Relaxed crystal structures

ZrCuGe (P63/mmc), relaxed in r2SCAN:
{"group": "P6_3/mmc", "cell": {"a": 4.097, "c": 6.737}, "sites": [["Zr", "2a", 0, 0, 0], ["Cu", "2c", "1/3", "2/3", 0.25], ["Ge", "2d", "1/3", "2/3", 0.75]]}

ZrCuSi (I4/mmm), relaxed in r2SCAN:
{"group": "I4/mmm", "cell": {"a": 3.748, "c": 13.312}, "sites": [["Zr", "4e", 0, 0, 0.3296], ["Cu", "4c", 0, 0.5, 0], ["Si", "4e", 0, 0, 0.1206]]}

ZrCuGe (P4/nmm), relaxed in r2SCAN:
{"group": "P4/nmm", "origin": 2, "cell": {"a": 3.813, "c": 6.717}, "sites": [["Zr", "2c", 0.25, 0.25, 0.6556], ["Cu", "2a", 0.75, 0.25, 0], ["Ge", "2c", 0.25, 0.25, 0.2387]]}

ZrCuSi (P4/nmm), relaxed in r2SCAN:
{"group": "P4/nmm", "origin": 2, "cell": {"a": 3.757, "c": 6.624}, "sites": [["Zr", "2c", 0.25, 0.25, 0.6532], ["Cu", "2a", 0.75, 0.25, 0], ["Si", "2c", 0.25, 0.25, 0.2321]]}

ZrAgGe (P4/nmm), relaxed in r2SCAN:
{"group": "P4/nmm", "origin": 2, "cell": {"a": 3.902, "c": 7.263}, "sites": [["Zr", "2c", 0.25, 0.25, 0.6432], ["Ag", "2a", 0.75, 0.25, 0], ["Ge", "2c", 0.25, 0.25, 0.2661]]}

ZrPdSb (P4/nmm), relaxed in r2SCAN:
{"group": "P4/nmm", "origin": 2, "cell": {"a": 4.186, "c": 6.874}, "sites": [["Zr", "2c", 0.25, 0.25, 0.6779], ["Pd", "2a", 0.75, 0.25, 0], ["Sb", "2c", 0.25, 0.25, 0.2593]]}

ZrZnGa (P4/nmm), relaxed in r2SCAN:
{"group": "P4/nmm", "origin": 2, "cell": {"a": 3.862, "c": 6.951}, "sites": [["Zr", "2c", 0.25, 0.25, 0.6492], ["Zn", "2a", 0.75, 0.25, 0], ["Ga", "2c", 0.25, 0.25, 0.2484]]}

ZrNiSb (P63mc), relaxed in r2SCAN:
{"group": "P6_3mc", "cell": {"a": 4.361, "c": 6.691}, "sites": [["Zr", "2a", 0, 0, 0], ["Ni", "2b", "1/3", "2/3", 0.3602], ["Sb", "2b", "1/3", "2/3", 0.7519]]}
